Relaxed structures from a DFT study of an O vacancy near the interface of amorphous SiO2 on monolayer MoS2

They can include metastable forms and reference structures, such as a clean host or a free molecule. Learned potentials proposed many of the starting structures, and made any amorphous part.

A periodic cell (H8Mo16O85S32Si41, charge +2), relaxed in HSE06+D3(BJ):
182
Lattice="12.6898 0 0 0 10.9897 0 0 0 22.2049" pbc="T T T"
S 5.313 2.714 1.731
S 8.494 2.71 1.73
S 3.721 5.458 1.744
S 6.902 5.458 1.728
S 10.088 5.456 1.74
S 5.313 8.205 1.733
S 8.488 8.211 1.727
S 11.667 8.21 1.735
S 3.724 10.955 1.746
S 6.9 10.953 1.725
S 10.079 10.957 1.738
S 2.138 2.716 1.755
S 11.671 2.718 1.77
S 0.554 5.456 1.756
S 2.149 8.209 1.761
S 0.564 10.967 1.752
Mo 0.567 1.795 3.307
Mo 3.737 1.802 3.277
Mo 6.903 1.797 3.264
Mo 10.067 1.799 3.28
Mo 2.145 4.546 3.294
Mo 5.316 4.544 3.27
Mo 8.488 4.542 3.265
Mo 11.659 4.554 3.301
Mo 0.557 7.291 3.282
Mo 3.738 7.289 3.283
Mo 6.904 7.292 3.264
Mo 10.071 7.296 3.266
Mo 2.142 10.042 3.292
Mo 5.321 10.036 3.27
Mo 8.48 10.033 3.265
Mo 11.671 10.04 3.276
S 2.168 2.713 4.823
S 5.326 2.716 4.808
S 8.476 2.716 4.809
S 11.649 2.713 4.833
S 0.557 5.471 4.833
S 3.742 5.459 4.821
S 6.904 5.461 4.803
S 10.05 5.472 4.8
S 2.148 8.204 4.819
S 5.327 8.207 4.812
S 8.479 8.203 4.801
S 11.657 8.209 4.804
S 0.558 10.947 4.832
S 10.063 10.941 4.782
S 3.742 10.956 4.81
S 6.905 10.957 4.797
H 10.477 0.757 6.66
H 4.71 0.207 6.986
H 11.704 6.654 6.986
O 10.74 1.207 7.481
O 0.485 2.734 7.517
O 10.781 3.974 7.643
O 10.995 6.649 7.636
H 10.349 8.303 7.621
O 5.194 0.549 7.745
Si 11.52 2.567 7.651
O 9.875 9.146 7.705
O 7.412 10.001 7.974
Si 10.791 5.327 8.549
Si 8.598 9.143 8.663
Si 6.103 10.61 8.68
O 8.089 7.665 9.046
Si 0.855 2.523 9.07
O 9.349 5.399 9.25
O 5.293 9.394 9.361
O 11.833 2.338 9.458
O 6.627 5.623 9.548
O 1.096 0.992 9.575
O 12.045 5.229 9.568
O 5.95 3.199 9.804
Si 8.086 6.265 9.792
O 6.604 0.616 9.899
O 1.41 3.676 10
O 8.877 9.831 10.105
O 4.127 5.119 10.284
O 1.75 6.206 10.287
O 11.276 10.778 10.286
Si 12.319 0.971 10.353
Si 5.658 4.68 10.402
Si 0.65 5.058 10.502
Si 5.987 1.855 10.649
O 3.84 7.68 10.633
Si 4.614 9.056 10.776
O 9.248 1.332 11.015
Si 3.212 6.262 10.976
Si 9.798 10.764 10.979
O 3.563 10.222 11.181
O 4.558 1.63 11.299
O 8.193 6.242 11.411
O 12.606 1.453 11.853
O 10.642 6 11.904
O 5.74 8.96 11.943
O 5.967 4.587 12.022
O 6.955 2.243 12.077
O 9.107 3.768 12.059
O 0.268 5.056 12.082
Si 3.822 0.475 12.175
Si 8.709 2.236 12.234
Si 9.211 5.397 12.322
O 0.847 10.074 12.45
O 9.87 10.26 12.511
O 3.118 5.999 12.57
O 2.455 1.13 12.693
O 12.606 7.642 12.657
Si 11.981 6.162 12.793
Si 0.924 0.655 12.852
Si 6.131 3.431 13.114
Si 5.932 9.764 13.34
O 4.821 10.956 13.342
Si 0.767 8.776 13.421
O 7.396 10.425 13.383
O 9.001 1.457 13.61
O 4.783 2.846 13.732
O 2.264 8.209 13.683
Si 8.922 10.796 13.728
O 8.988 5.618 13.886
Si 2.816 6.714 13.994
O 0.408 0.895 14.338
O 7.153 3.694 14.307
O 11.534 5.984 14.33
O 5.778 8.805 14.599
O 4.197 6.748 14.839
O 0.11 9.306 14.81
O 1.656 5.962 14.853
Si 10.058 6.107 15.007
O 9.421 10.195 15.112
Si 4.205 2.896 15.27
O 2.966 3.88 15.281
O 9.53 7.581 15.379
Si 0.354 10.756 15.509
O 3.753 1.438 15.745
Si 4.979 7.896 15.668
Si 6.979 3.598 15.949
Si 1.887 4.833 16.003
O 5.392 3.481 16.2
Si 9.354 8.971 16.185
O 1.78 10.744 16.245
O 10.119 5.114 16.266
O 11.899 0.231 16.491
O 7.739 2.271 16.465
O 0.623 3.913 16.462
O 3.897 8.796 16.456
O 7.597 4.872 16.72
O 6.052 7.351 16.762
Si 2.794 0.825 16.898
O 7.931 9.127 16.953
O 10.588 8.989 17.202
O 2.481 5.509 17.347
Si 9.058 4.918 17.472
O 9.743 1.054 17.624
O 1.986 1.999 17.638
Si 0.736 3.017 17.84
Si 6.776 8.37 17.829
O 3.709 0.021 17.942
Si 11.309 0.81 17.873
Si 8.55 2.089 17.875
Si 3.971 9.414 17.959
O 12.097 2.184 18.203
O 9.21 3.521 18.253
O 5.538 9.261 18.415
O 9.304 6.118 18.483
O 0.069 8.454 18.63
Si 11.263 9.072 18.675
O 2.817 8.718 18.835
Si 2.204 5.255 18.946
H 7.041 0.861 19.016
O 1.129 4.03 19.032
O 11.433 10.658 19.017
O 7.562 1.661 19.071
O 7.531 7.801 19.13
Si 1.426 8.168 19.491
H 4.029 4.103 19.558
O 1.587 6.568 19.619
Si 8.985 7.236 19.606
O 10.21 8.305 19.645
O 3.575 4.927 19.729
O 1.164 8.866 20.918
O 8.874 6.644 21.096
H 8.088 6.154 21.337
H 1.736 8.661 21.661

A periodic cell (H8Mo16O85S32Si41, charge +1, net moment 1 μB), relaxed in HSE06+D3(BJ):
182
Lattice="12.6898 0 0 0 10.9897 0 0 0 22.2049" pbc="T T T"
S 0.896 0.035 1.537
S 7.23 0.032 1.535
S 10.406 0.027 1.521
S 2.48 2.783 1.544
S 5.644 2.781 1.544
S 8.817 2.777 1.529
S 11.999 2.777 1.527
S 0.897 5.526 1.534
S 4.063 5.526 1.547
S 7.226 5.522 1.548
S 10.412 5.523 1.534
S 5.649 8.273 1.543
S 8.818 8.282 1.535
S 11.992 8.269 1.528
S 4.061 0.034 1.552
S 2.485 8.273 1.562
Mo 0.891 1.863 3.074
Mo 4.064 1.868 3.085
Mo 7.236 1.864 3.074
Mo 10.406 1.861 3.061
Mo 2.476 4.613 3.082
Mo 5.646 4.608 3.085
Mo 8.822 4.604 3.07
Mo 12.001 4.609 3.066
Mo 0.885 7.354 3.075
Mo 4.07 7.355 3.086
Mo 7.239 7.36 3.076
Mo 10.406 7.364 3.062
Mo 2.472 10.109 3.087
Mo 5.654 10.104 3.08
Mo 8.82 10.104 3.067
Mo 11.995 10.103 3.06
S 0.877 0.034 4.613
S 4.066 0.031 4.615
S 7.243 0.034 4.61
S 10.408 0.023 4.584
S 2.471 2.78 4.618
S 5.655 2.778 4.62
S 8.827 2.774 4.606
S 11.987 2.779 4.592
S 0.884 5.525 4.614
S 4.062 5.524 4.623
S 7.242 5.525 4.612
S 10.411 5.528 4.588
S 2.471 8.27 4.616
S 5.658 8.273 4.62
S 8.823 8.276 4.607
S 11.989 8.278 4.603
H 10.723 6.356 6.679
H 4.827 0.174 6.911
O 10.625 1.408 7.239
H 10.76 0.466 7.363
O 10.782 6.584 7.619
O 5.186 0.484 7.748
O 0.32 2.689 7.738
O 10.685 3.951 7.721
H 10.345 8.315 7.73
O 9.872 9.157 7.851
Si 11.405 2.551 8.044
O 7.386 9.957 8.093
Si 10.649 5.298 8.608
Si 6.047 10.562 8.74
Si 8.574 9.11 8.791
Si 1.383 2.44 8.961
O 8.047 7.628 9.132
O 9.213 5.317 9.363
O 5.202 9.358 9.409
O 0.898 1.009 9.648
O 11.889 5.326 9.642
O 6.494 5.623 9.621
O 11.324 2.294 9.666
O 5.858 3.178 9.88
Si 7.976 6.223 9.872
O 6.493 0.583 9.969
O 1.159 3.58 10.124
O 8.853 9.776 10.239
O 1.62 6.131 10.337
Si 12.172 1.152 10.44
O 4.006 5.074 10.356
Si 5.541 4.658 10.472
Si 0.489 4.991 10.545
O 11.24 10.819 10.47
Si 5.88 1.826 10.713
O 3.709 7.638 10.661
Si 4.497 9.008 10.81
Si 3.071 6.22 11.021
O 9.09 1.264 11.138
Si 9.761 10.743 11.104
O 3.459 10.182 11.223
O 4.447 1.596 11.354
O 8.039 6.202 11.496
O 12.514 1.539 11.973
O 10.488 6.002 11.98
O 5.616 8.897 11.989
O 5.837 4.559 12.098
O 0.122 5.059 12.141
Si 3.711 0.433 12.222
O 6.824 2.212 12.159
O 8.976 3.733 12.157
Si 8.581 2.199 12.33
Si 9.074 5.365 12.394
O 0.717 10.088 12.529
O 2.994 5.995 12.627
O 9.802 10.243 12.646
O 12.457 7.651 12.723
O 2.362 1.095 12.761
Si 11.844 6.163 12.839
Si 0.811 0.674 12.91
Si 6 3.397 13.18
Si 5.828 9.714 13.373
O 7.292 10.373 13.412
O 4.719 10.907 13.385
Si 0.627 8.784 13.478
O 8.852 1.434 13.721
O 2.12 8.199 13.746
O 4.653 2.813 13.805
Si 8.801 10.77 13.811
O 8.849 5.592 13.961
Si 2.679 6.706 14.046
O 0.343 0.896 14.425
O 7.016 3.661 14.383
O 11.405 5.985 14.387
O 5.691 8.76 14.643
O 1.533 5.943 14.919
O 4.057 6.745 14.904
O 12.674 9.304 14.883
Si 9.932 6.084 15.062
O 9.251 10.176 15.216
Si 4.072 2.863 15.338
O 2.848 3.864 15.361
O 9.39 7.55 15.459
Si 0.228 10.753 15.577
Si 4.863 7.886 15.716
O 3.602 1.408 15.811
Si 6.847 3.566 16.02
Si 1.763 4.82 16.069
O 5.261 3.431 16.279
O 9.995 5.073 16.311
Si 9.216 8.937 16.264
O 1.621 10.726 16.383
O 11.743 0.234 16.532
O 0.502 3.896 16.532
O 3.804 8.829 16.487
O 7.615 2.251 16.557
O 7.463 4.848 16.782
O 5.909 7.327 16.833
Si 2.659 0.811 16.985
O 7.805 9.081 17.059
O 10.466 8.968 17.262
O 2.347 5.498 17.419
Si 8.932 4.905 17.516
O 9.614 1.044 17.732
O 1.879 2.002 17.73
Si 11.185 0.791 17.934
Si 0.613 3.006 17.911
Si 6.636 8.328 17.913
O 3.591 0.013 18.023
Si 8.427 2.087 17.968
Si 3.851 9.405 18.006
O 11.981 2.161 18.27
O 9.086 3.525 18.328
O 9.184 6.137 18.487
O 5.405 9.23 18.495
O 12.619 8.406 18.697
Si 11.133 9.047 18.735
O 2.686 8.682 18.842
Si 2.073 5.239 19.017
H 6.943 0.861 19.142
O 0.986 4.025 19.106
O 11.328 10.632 19.07
O 7.441 1.678 19.172
O 7.378 7.75 19.221
Si 1.306 8.153 19.534
H 3.859 4.041 19.661
O 1.475 6.557 19.698
Si 8.856 7.206 19.654
O 10.062 8.298 19.702
O 3.443 4.892 19.795
O 1.078 8.898 20.94
O 8.798 6.552 21.114
H 8.011 6.093 21.414
H 1.719 8.766 21.646

A periodic cell (H8Mo16O85S32Si41), relaxed in HSE06+D3(BJ):
182
Lattice="12.6898 0 0 0 10.9897 0 0 0 22.2049" pbc="T T T"
S 0.828 0.267 1.417
S 4.001 0.271 1.406
S 7.177 0.269 1.412
S 10.354 0.263 1.418
S 2.413 3.024 1.413
S 5.597 3.019 1.416
S 8.769 3.015 1.418
S 11.938 3.019 1.414
S 7.171 5.746 1.438
S 0.834 5.768 1.423
S 4.005 5.757 1.424
S 10.363 5.758 1.431
S 5.593 8.505 1.417
S 8.774 8.51 1.415
S 11.93 8.505 1.43
S 2.43 8.504 1.455
Mo 4.005 2.104 2.941
Mo 7.19 7.591 2.947
Mo 5.589 10.348 2.946
Mo 8.759 10.336 2.95
Mo 0.834 2.099 2.951
Mo 7.181 2.098 2.954
Mo 10.353 2.099 2.953
Mo 2.419 4.848 2.96
Mo 5.587 4.84 2.965
Mo 8.773 4.84 2.962
Mo 11.941 4.849 2.959
Mo 0.829 7.592 2.967
Mo 4.013 7.583 2.963
Mo 10.35 7.591 2.963
Mo 11.939 10.339 2.961
Mo 2.42 10.352 2.955
S 0.837 0.271 4.493
S 4.002 0.288 4.475
S 7.173 0.265 4.489
S 10.338 0.261 4.479
S 2.42 3.01 4.489
S 5.589 3.006 4.492
S 8.768 3.008 4.495
S 11.942 3.022 4.477
S 0.833 5.761 4.503
S 4.004 5.756 4.503
S 7.183 5.761 4.494
S 10.353 5.758 4.501
S 2.423 8.516 4.496
S 5.607 8.504 4.468
S 8.76 8.508 4.488
S 11.933 8.51 4.504
H 5.035 9.226 6.507
H 10.831 1.02 6.918
O 11.722 1.352 7.031
O 4.71 9.934 7.07
H 12.117 6.757 7.624
O 11.244 3.907 7.74
H 10.006 8.216 7.7
O 9.349 8.924 7.678
O 11.24 6.59 7.974
Si 12.035 2.53 8.082
O 0.982 2.688 8.112
O 7.026 9.863 8.376
Si 5.432 10.151 8.488
Si 10.993 5.17 8.74
O 4.998 0.662 8.949
Si 8.259 8.931 8.869
O 9.451 5.257 9.223
O 7.847 7.404 9.248
Si 1.807 2.162 9.442
O 4.965 3.248 9.45
O 6.789 5.021 9.507
O 11.553 2.094 9.585
O 4.905 9.073 9.563
Si 4.198 1.851 9.708
O 1.053 0.744 9.849
Si 8.092 5.923 9.826
O 12.075 4.94 9.918
O 8.845 9.591 10.216
Si 5.496 4.501 10.325
O 4.349 5.623 10.368
O 11.251 10.632 10.438
Si 12.239 0.92 10.466
O 1.745 5.819 10.478
O 1.411 3.263 10.608
Si 0.668 4.683 10.857
Si 4.274 9.002 11.027
O 3.214 7.821 11.09
Si 9.763 10.556 11.085
O 9.119 1.07 11.157
Si 3.12 6.238 11.193
O 4.335 1.678 11.328
O 3.415 10.319 11.339
O 8.177 5.878 11.444
O 5.774 4.2 11.897
O 12.473 1.337 12.017
O 10.616 5.838 12.061
O 5.472 8.846 12.119
O 9.218 3.505 12.219
Si 3.739 0.559 12.33
O 7.008 2.048 12.44
Si 8.63 2.006 12.393
O 0.252 4.899 12.421
Si 9.212 5.123 12.415
O 0.81 9.977 12.629
O 9.819 9.98 12.604
O 3.089 5.829 12.768
O 12.555 7.52 12.809
O 2.348 1.099 12.934
Si 0.82 0.574 12.99
Si 11.925 6.042 12.98
Si 6.047 3.171 13.099
Si 5.821 9.721 13.441
O 7.346 10.216 13.45
O 4.798 10.985 13.423
Si 0.706 8.668 13.564
O 9.082 1.21 13.746
O 4.679 2.646 13.815
Si 8.884 10.58 13.794
O 2.193 8.085 13.863
O 8.924 5.436 13.962
Si 2.749 6.592 14.155
O 6.87 3.813 14.351
O 0.294 0.784 14.49
O 11.432 5.939 14.52
O 5.626 8.818 14.753
O 1.586 5.862 15.034
O 4.124 6.665 15.012
O 0.031 9.178 14.96
Si 9.925 5.943 15.119
O 9.331 9.971 15.2
Si 4.095 2.746 15.33
O 2.841 3.725 15.354
O 9.3 7.365 15.56
Si 0.227 10.64 15.637
Si 4.871 7.857 15.795
O 3.612 1.31 15.873
Si 6.803 3.586 15.953
Si 1.803 4.68 16.119
O 5.244 3.341 16.307
Si 9.219 8.797 16.293
O 7.646 2.269 16.413
O 9.967 4.917 16.362
O 1.618 10.651 16.451
O 11.733 0.094 16.591
O 0.507 3.799 16.576
O 3.777 8.734 16.601
O 7.411 4.827 16.804
O 5.937 7.309 16.898
Si 2.659 0.738 17.041
O 7.833 9.054 17.113
O 10.476 8.814 17.284
Si 8.871 4.812 17.545
O 2.417 5.301 17.49
O 9.583 0.997 17.683
O 1.87 1.921 17.797
Si 11.137 0.708 17.945
Si 8.356 2.011 17.859
Si 0.591 2.912 17.955
Si 6.664 8.308 17.968
Si 3.862 9.347 18.096
O 3.578 10.938 18.103
O 11.954 2.065 18.294
O 8.963 3.431 18.37
O 9.162 6.039 18.52
O 5.432 9.21 18.559
O 12.643 8.371 18.69
Si 11.134 8.96 18.748
H 6.742 0.742 18.792
O 7.296 1.504 18.965
O 2.723 8.616 18.97
Si 2.051 5.125 19.075
O 11.239 10.552 19.095
O 0.934 3.936 19.16
O 7.405 7.716 19.272
Si 1.3 8.078 19.556
H 3.879 4.005 19.715
O 1.443 6.476 19.684
Si 8.871 7.124 19.675
O 10.105 8.182 19.739
O 3.373 4.786 19.939
O 1.005 8.8 20.961
O 8.792 6.47 21.136
H 7.973 6.064 21.428
H 1.682 8.766 21.644

A periodic cell (H16Mo32O171S64Si82, charge +2), relaxed in HSE06+D3(BJ):
365
Lattice="12.6898 10.9897 0 -12.6898 10.9897 0 0 0 22.2049" pbc="T T T"
S -2.376 10.983 1.548
S 0.798 10.992 1.549
S 3.966 10.992 1.547
S 7.139 10.989 1.549
S -0.786 13.738 1.54
S 2.385 13.748 1.547
S -2.371 16.482 1.547
S -0.781 2.741 1.574
S 2.383 2.742 1.583
S -5.548 5.494 1.572
S -2.364 5.489 1.571
S 0.799 5.488 1.569
S 3.964 5.483 1.567
S -7.129 8.242 1.577
S -0.794 8.234 1.558
S 2.388 8.236 1.582
S 5.554 8.237 1.555
S 8.73 8.248 1.553
S -3.961 8.251 1.569
S -11.884 10.99 1.58
S -8.72 10.988 1.589
S -5.55 10.986 1.567
S 10.318 10.982 1.555
S -7.139 13.731 1.571
S -3.963 13.73 1.551
S 5.559 13.744 1.553
S 8.73 13.735 1.556
S -5.553 16.473 1.559
S 0.807 16.492 1.554
S 3.975 16.49 1.57
S -0.786 19.227 1.56
S 2.4 19.233 1.602
Mo 0.798 1.825 3.122
Mo -3.962 4.571 3.099
Mo -0.782 4.575 3.109
Mo 2.383 4.577 3.115
Mo -5.54 7.328 3.108
Mo -2.375 7.333 3.097
Mo 0.791 7.322 3.103
Mo 3.973 7.317 3.098
Mo 7.149 7.322 3.085
Mo -10.307 10.074 3.129
Mo -7.125 10.071 3.115
Mo -3.959 10.074 3.1
Mo -0.786 10.073 3.085
Mo 2.383 10.083 3.094
Mo 5.551 10.078 3.086
Mo 8.722 10.067 3.089
Mo -8.716 12.823 3.12
Mo -5.543 12.821 3.101
Mo -2.371 12.82 3.083
Mo 0.801 12.825 3.081
Mo 3.969 12.826 3.081
Mo 7.141 12.819 3.09
Mo 10.308 12.814 3.095
Mo -7.135 15.564 3.103
Mo -3.956 15.561 3.086
Mo -0.785 15.571 3.078
Mo 2.386 15.57 3.098
Mo 5.555 15.565 3.103
Mo -2.379 18.312 3.087
Mo 0.796 18.31 3.105
Mo 3.983 18.31 3.12
Mo -0.788 21.056 3.099
S -0.807 2.739 4.638
S -5.544 5.489 4.639
S -2.378 5.496 4.619
S 0.797 5.498 4.649
S 3.975 5.495 4.644
S -3.957 8.246 4.641
S 2.384 8.248 4.631
S 5.565 8.238 4.612
S 8.725 8.235 4.625
S -0.788 8.252 4.633
S -5.533 10.994 4.642
S -2.369 10.988 4.615
S 0.796 10.999 4.627
S 3.967 11.006 4.617
S 7.136 10.989 4.624
S 10.304 10.972 4.612
S -7.121 13.74 4.646
S -3.947 13.735 4.629
S -0.782 13.746 4.601
S 2.384 13.733 4.625
S 5.553 13.728 4.631
S 8.721 13.727 4.632
S -5.536 16.482 4.626
S -2.373 16.478 4.615
S 0.791 16.475 4.634
S 3.971 16.472 4.646
S -0.798 19.22 4.634
S 2.385 2.748 4.655
S -7.119 8.238 4.654
S -11.905 10.982 4.656
S -8.709 10.989 4.654
S 2.383 19.219 4.652
H -1.993 6.274 6.639
H 4.798 8.831 6.725
H -7.82 11.139 6.916
H -1.121 17.724 7.053
O -1.835 12.5 7.18
O 4.498 9.517 7.327
H 10.461 11.272 7.412
H -1.738 11.562 7.353
O 10.415 12.237 7.375
O -1.848 6.486 7.576
O 0.271 2.52 7.666
O -2.042 3.849 7.74
O -1.799 15.043 7.702
H -2.522 19.515 7.68
H -2.364 8.213 7.755
O 9.668 9.351 7.781
O -7.474 11.458 7.755
O -1.775 17.729 7.758
Si -1.38 2.423 7.894
O -2.843 9.046 7.889
O 7.087 9.888 7.902
O 0.524 13.729 7.855
O -5.302 9.902 8.131
Si -1.104 13.63 8.053
Si 5.548 10.127 8.376
Si -2.021 5.243 8.594
O 5.193 11.685 8.591
Si -1.925 16.36 8.633
Si 8.328 9.227 8.689
Si -4.136 9.025 8.837
Si -6.632 10.54 8.763
O 3.033 13.196 8.777
O 8.05 7.7 9.121
Si 1.485 13.392 9.127
Si 0.679 2.393 9.219
O -4.678 7.55 9.191
O -3.41 16.399 9.281
O -3.422 5.276 9.367
O -7.496 9.35 9.426
Si 4.477 12.843 9.438
O 5.418 14.144 9.432
O -6.121 5.412 9.516
O -1.061 2.215 9.62
O -0.74 5.233 9.585
O -6.137 16.632 9.614
O 0.897 11.986 9.744
O -1.322 13.325 9.655
O -0.743 16.265 9.729
O 0.899 0.877 9.761
O 5.467 9.374 9.802
Si -4.659 17.266 9.838
Si -4.722 6.107 9.876
O -6.736 14.178 9.881
O -6.206 11.558 9.993
O 1.218 3.587 10.097
O 8.542 10.047 10.066
O 1.261 14.555 10.249
O 4.017 16.202 10.244
O 1.696 6.109 10.325
O -3.844 9.726 10.267
Si 5.464 15.508 10.282
O 4.065 5.026 10.376
O 11.078 10.666 10.387
O -1.484 10.838 10.445
O 1.614 17.139 10.426
Si -0.57 0.852 10.54
Si -0.547 12.156 10.466
Si -7.07 15.655 10.476
Si 0.529 5.033 10.55
Si 0.545 15.949 10.643
O 3.821 7.575 10.71
Si -6.778 12.831 10.722
O 3.633 18.721 10.728
Si -8.205 9.057 10.838
Si 3.143 6.181 11.048
Si 4.548 8.954 11.037
Si 9.561 10.754 11.045
O 4.317 12.477 11.005
Si 3.099 17.249 11.037
Si -2.95 10.73 11.104
O -3.622 12.244 11.122
O -9.216 10.272 11.203
O 9.214 12.337 11.159
O 3.412 10.068 11.318
O -8.232 12.668 11.346
O -4.667 6.067 11.493
O -4.568 17.224 11.459
O 5.784 15.329 11.864
O -0.27 1.364 12.02
O -2.193 6.049 11.962
O -7.087 8.959 12.018
O -0.251 12.536 12.009
O -2.143 16.97 12.012
O 0.128 5.085 12.121
Si 3.693 11.468 12.091
O -3.702 14.73 12.114
O -6.776 15.567 12.103
Si -8.968 11.501 12.209
O -5.851 13.204 12.178
O 0.165 16 12.236
O -3.504 3.713 12.271
O 5.522 8.806 12.326
Si -4.092 13.198 12.317
Si -3.575 5.337 12.419
O 7.017 13.172 12.402
Si 8.634 13.192 12.424
Si -3.577 16.358 12.38
O 0.709 10.118 12.509
O 9.589 10.098 12.516
O 3.002 5.953 12.646
O 3.09 16.973 12.639
O 0.766 21.03 12.558
O -0.205 7.675 12.688
O -2.9 10.25 12.651
O -10.353 12.137 12.711
O 2.343 12.134 12.659
Si -0.844 6.204 12.829
O -0.19 18.6 12.79
Si 0.813 11.696 12.894
Si -0.808 17.111 12.909
Si -11.853 11.609 12.96
Si 6.06 14.301 13.066
Si -6.662 14.403 13.195
O 4.735 11.097 13.274
Si 0.652 8.811 13.449
Si -6.872 9.779 13.4
O -7.975 10.985 13.382
Si 5.744 9.86 13.541
O -5.401 10.424 13.454
Si 0.685 19.726 13.524
O 7.247 10.41 13.614
O 2.146 8.213 13.694
O 9.08 12.333 13.741
O -3.802 12.453 13.713
O 4.694 13.762 13.741
Si 8.808 10.722 13.818
Si -3.877 10.802 13.825
O -8.03 13.841 13.8
O 2.188 19.171 13.759
O -3.828 16.556 13.947
O -3.806 5.678 13.963
Si 2.712 6.735 14.039
Si 2.75 17.674 14.053
O 6.902 14.939 14.304
O -1.255 6.026 14.381
O 0.395 11.899 14.427
O -5.662 14.647 14.412
O -1.281 16.936 14.445
O 0.407 0.863 14.47
O -7.037 8.839 14.675
O 1.571 5.997 14.94
O 4.109 6.823 14.859
O 5.444 9.111 14.922
O 0.025 9.312 14.867
O 1.581 16.919 14.9
O 4.104 17.745 14.941
O 0.048 20.263 14.921
Si -2.729 6.142 15.068
Si -2.769 17.007 15.091
O 9.368 10.058 15.155
O -3.407 10.229 15.231
Si 4.124 13.841 15.261
Si -8.619 13.87 15.333
O 2.846 14.791 15.272
O 2.872 3.911 15.356
O -3.251 7.613 15.47
O -3.327 18.448 15.533
Si 0.302 10.754 15.57
Si 0.257 21.71 15.627
Si -7.818 7.922 15.749
Si 4.785 7.942 15.812
O -9.136 12.421 15.78
O 3.694 12.39 15.803
Si 6.823 14.714 15.911
Si -5.84 14.538 16.049
Si 1.819 15.767 16.024
Si 1.783 4.855 16.075
O 5.257 14.478 16.236
O -2.681 5.135 16.319
Si 9.243 8.891 16.266
Si -3.44 8.992 16.282
O 1.718 10.705 16.326
O -7.427 14.387 16.295
O -2.726 15.966 16.317
O 7.656 13.39 16.363
O 0.516 3.925 16.51
O -8.891 8.838 16.537
O -11.059 10.72 16.457
O 11.743 11.197 16.531
O 0.543 14.882 16.524
O -0.84 11.219 16.567
O -5.067 13.221 16.571
O 3.635 8.609 16.724
O -5.239 4.959 16.756
O 5.933 7.362 16.814
O -5.245 15.817 16.831
O -6.75 7.388 16.853
Si -10.027 11.833 17
Si 2.735 11.789 16.952
O -4.855 9.138 17.071
O 7.835 9.109 17.053
O -2.198 9.018 17.289
O -2.196 19.919 17.262
O 2.363 5.504 17.438
O 2.449 16.437 17.36
Si -3.777 4.96 17.497
O 9.588 12.096 17.605
Si -3.766 15.858 17.55
O 1.874 2.036 17.735
O -3.003 12.062 17.676
O 1.919 12.963 17.69
Si 8.386 13.138 17.8
Si 0.595 3.033 17.891
Si 6.662 8.35 17.903
Si -6.023 8.388 17.928
Si -1.441 11.802 17.939
Si 11.139 11.811 17.891
Si 0.68 13.991 17.899
Si -8.813 9.46 18.036
O 3.638 10.984 18.012
O -9.054 11.063 18.021
Si -4.234 13.037 17.969
Si 3.835 9.384 18.134
O -0.729 2.181 18.219
O -3.651 3.558 18.278
O -0.652 13.172 18.286
O -3.635 14.487 18.384
O -3.506 6.164 18.504
O 5.426 9.228 18.517
O -7.252 9.297 18.509
O -3.469 17.099 18.499
O -0.044 8.448 18.724
O -0.044 19.499 18.719
Si -1.559 20.068 18.74
Si -1.534 9.086 18.762
H 6.777 11.907 18.791
O -9.976 8.772 18.908
O 7.336 12.672 18.93
Si 2.056 5.248 19.03
Si 2.146 16.248 18.959
O 0.943 4.054 19.092
O 2.7 8.803 19.117
O -1.344 10.671 19.099
O 11.231 10.679 19.051
H -5.723 11.745 19.066
O 1.09 15.009 19.084
O 7.413 7.744 19.194
O -5.285 7.81 19.238
O -5.191 12.536 19.162
H 4.048 15.222 19.549
Si 1.327 19.172 19.537
Si 1.284 8.176 19.632
O 1.488 17.569 19.577
Si -3.808 18.189 19.646
H 3.806 4.008 19.684
O 1.482 6.577 19.705
Si -3.815 7.24 19.666
O -2.601 8.323 19.722
O -2.603 19.281 19.709
O 3.404 4.864 19.828
O 3.514 15.983 19.774
O 1.083 19.811 20.993
O -3.888 6.588 21.129
O 0.921 8.818 21.06
O -3.893 17.548 21.114
H -4.671 6.104 21.398
H -4.684 17.078 21.385
H 1.729 19.651 21.687
H 1.574 8.748 21.763
